Relaxed crystal structures

AcOBr (P4/nmm), relaxed in HSE06:
{"group": "P4/nmm", "origin": 2, "cell": {"a": 4.286, "c": 7.657}, "sites": [["Ac", "2c", 0.25, 0.25, 0.1625], ["O", "2a", 0.75, 0.25, 0], ["Br", "2c", 0.25, 0.25, 0.6378]]}

LuOBr (P4/nmm), relaxed in HSE06:
{"group": "P4/nmm", "origin": 2, "cell": {"a": 3.768, "c": 9.226}, "sites": [["Lu", "2c", 0.25, 0.25, 0.1194], ["O", "2a", 0.75, 0.25, 0], ["Br", "2c", 0.25, 0.25, 0.6997]]}

LuOF (P4/nmm), relaxed in HSE06:
{"group": "P4/nmm", "origin": 2, "cell": {"a": 3.873, "c": 5.332}, "sites": [["Lu", "2c", 0.25, 0.25, 0.1897], ["O", "2a", 0.75, 0.25, 0], ["F", "2c", 0.25, 0.25, 0.5886]]}

LuHO (P4/nmm), relaxed in HSE06:
{"group": "P4/nmm", "origin": 2, "cell": {"a": 3.821, "c": 5.292}, "sites": [["Lu", "2c", 0.25, 0.25, 0.1977], ["O", "2a", 0.75, 0.25, 0], ["H", "2c", 0.25, 0.25, 0.5981]]}

HfO2 (P4/nmm), relaxed in HSE06:
{"group": "P4/nmm", "origin": 2, "cell": {"a": 3.395, "c": 5.329}, "sites": [["Hf", "2c", 0.25, 0.25, 0.2354], ["O", "2a", 0.75, 0.25, 0], ["O", "2c", 0.25, 0.25, 0.6218]]}
